Relaxed structures from a DFT study of HCl adsorbed on bare Ru(10-10)

They can include metastable forms and reference structures, such as a clean host or a free molecule. Learned potentials proposed many of the starting structures, and made any amorphous part.

A slab (ClHRu64), relaxed in RPBE with the first 32 atoms held:
66
Lattice="10.939 0 0 -5.4695 8.6226 0 0 0 25.35" pbc="T T F"
Ru 0 1.078 5.07
Ru 2.735 1.078 5.07
Ru 5.47 1.078 5.07
Ru 8.204 1.078 5.07
Ru -2.735 5.389 5.07
Ru 0 5.389 5.07
Ru 2.735 5.389 5.07
Ru 5.47 5.389 5.07
Ru -1.368 3.234 5.86
Ru 1.368 3.234 5.86
Ru 4.102 3.234 5.86
Ru 6.837 3.234 5.86
Ru -4.102 7.545 5.86
Ru -1.368 7.545 5.86
Ru 1.368 7.545 5.86
Ru 4.102 7.545 5.86
Ru 1.368 1.078 7.439
Ru 4.102 1.078 7.439
Ru 6.837 1.078 7.439
Ru 9.572 1.078 7.439
Ru -1.368 5.389 7.439
Ru 1.368 5.389 7.439
Ru 4.102 5.389 7.439
Ru 6.837 5.389 7.439
Ru 0 3.234 8.228
Ru 2.735 3.234 8.228
Ru 5.47 3.234 8.228
Ru 8.204 3.234 8.228
Ru -2.735 7.545 8.228
Ru 0 7.545 8.228
Ru 2.735 7.545 8.228
Ru 5.47 7.545 8.228
Ru 0 1.068 9.835
Ru 2.732 1.081 9.834
Ru 5.472 1.081 9.834
Ru 8.204 1.068 9.835
Ru -2.741 5.39 9.839
Ru 0.006 5.39 9.839
Ru 2.734 5.397 9.837
Ru 5.47 5.397 9.837
Ru -1.367 3.237 10.608
Ru 1.36 3.231 10.603
Ru 4.102 3.232 10.618
Ru 6.845 3.231 10.604
Ru -4.094 7.546 10.612
Ru -1.368 7.547 10.622
Ru 1.359 7.546 10.612
Ru 4.102 7.541 10.638
Ru 1.357 1.067 12.174
Ru 4.102 1.075 12.176
Ru 6.848 1.067 12.174
Ru 9.571 1.104 12.157
Ru -1.367 5.389 12.179
Ru 1.368 5.406 12.175
Ru 4.103 5.378 12.168
Ru 6.836 5.406 12.175
Ru 0.001 3.241 12.847
Ru 8.203 3.241 12.847
Ru 2.739 3.209 12.873
Ru 5.465 3.208 12.872
Ru -2.706 7.545 12.865
Ru -0.029 7.545 12.864
Ru 2.752 7.546 12.921
Ru 5.452 7.548 12.921
H 4.101 4.118 13.774
Cl 4.103 7.541 14.94
